Relaxed crystal structures

Rb3MnBr5 (I4/mcm), relaxed in r2SCAN+U+rVV10:
{"group": "I4/mcm", "cell": {"a": 9.024, "c": 15.23}, "sites": [["Rb", "4a", 0, 0, 0.25], ["Rb", "8h", 0.1539, 0.6539, 0], ["Mn", "4b", 0, 0.5, 0.25], ["Br", "4c", 0, 0, 0], ["Br", "16l", 0.1541, 0.6541, 0.3504]]}

MnBr2 (Cmcm), relaxed in r2SCAN+U+rVV10:
{"group": "Cmcm", "cell": {"a": 7.61, "b": 10.896, "c": 8.05}, "sites": [["Mn", "4a", 0, 0, 0], ["Mn", "4c", 0, 0.3497, 0.25], ["Br", "8f", 0, 0.2391, 0.982], ["Br", "8g", 0.254, 0.5073, 0.25]]}

MnBr2 (C2/m), relaxed in r2SCAN+U+rVV10:
{"group": "C2/m", "cell": {"a": 19.797, "b": 3.902, "c": 6.19, "beta": 90.1}, "sites": [["Mn", "2a", 0, 0, 0], ["Mn", "4i", 0.3353, 0, 0.4987], ["Br", "4i", 0.1129, 0, 0.2573], ["Br", "4i", 0.7792, 0, 0.2594], ["Br", "4i", 0.447, 0, 0.2393]]}

MnBr (C2/m), relaxed in r2SCAN+U+rVV10:
{"group": "C2/m", "cell": {"a": 6.676, "b": 3.551, "c": 9.031, "beta": 107.09}, "sites": [["Mn", "4i", 0.1663, 0, 0.3715], ["Br", "4i", 0.4163, 0, 0.188]]}

Rb4Mn3Br12 (R-3m), relaxed in r2SCAN+U+rVV10:
{"group": "R-3m", "cell": {"a": 7.293, "c": 37.802}, "sites": [["Rb", "6c", 0, 0, 0.1191], ["Rb", "6c", 0, 0, 0.2973], ["Mn", "3b", 0, 0, 0.5], ["Mn", "6c", 0, 0, 0.4123], ["Br", "18h", 0.1659, 0.8341, 0.4568], ["Br", "18h", 0.8335, 0.1665, 0.3761]]}

Rb4Mn3Br12 (C2/m), relaxed in r2SCAN+U+rVV10:
{"group": "C2/m", "cell": {"a": 12.774, "b": 7.254, "c": 13.479, "beta": 110.42}, "sites": [["Rb", "4i", 0.3669, 0, 0.1463], ["Rb", "4i", 0.2099, 0, 0.6077], ["Mn", "2a", 0, 0, 0], ["Mn", "4i", 0.0849, 0, 0.2662], ["Br", "4i", 0.8573, 0, 0.1009], ["Br", "8j", 0.1183, 0.2479, 0.1445], ["Br", "4i", 0.2929, 0, 0.3855], ["Br", "8j", 0.0274, 0.2382, 0.3661]]}
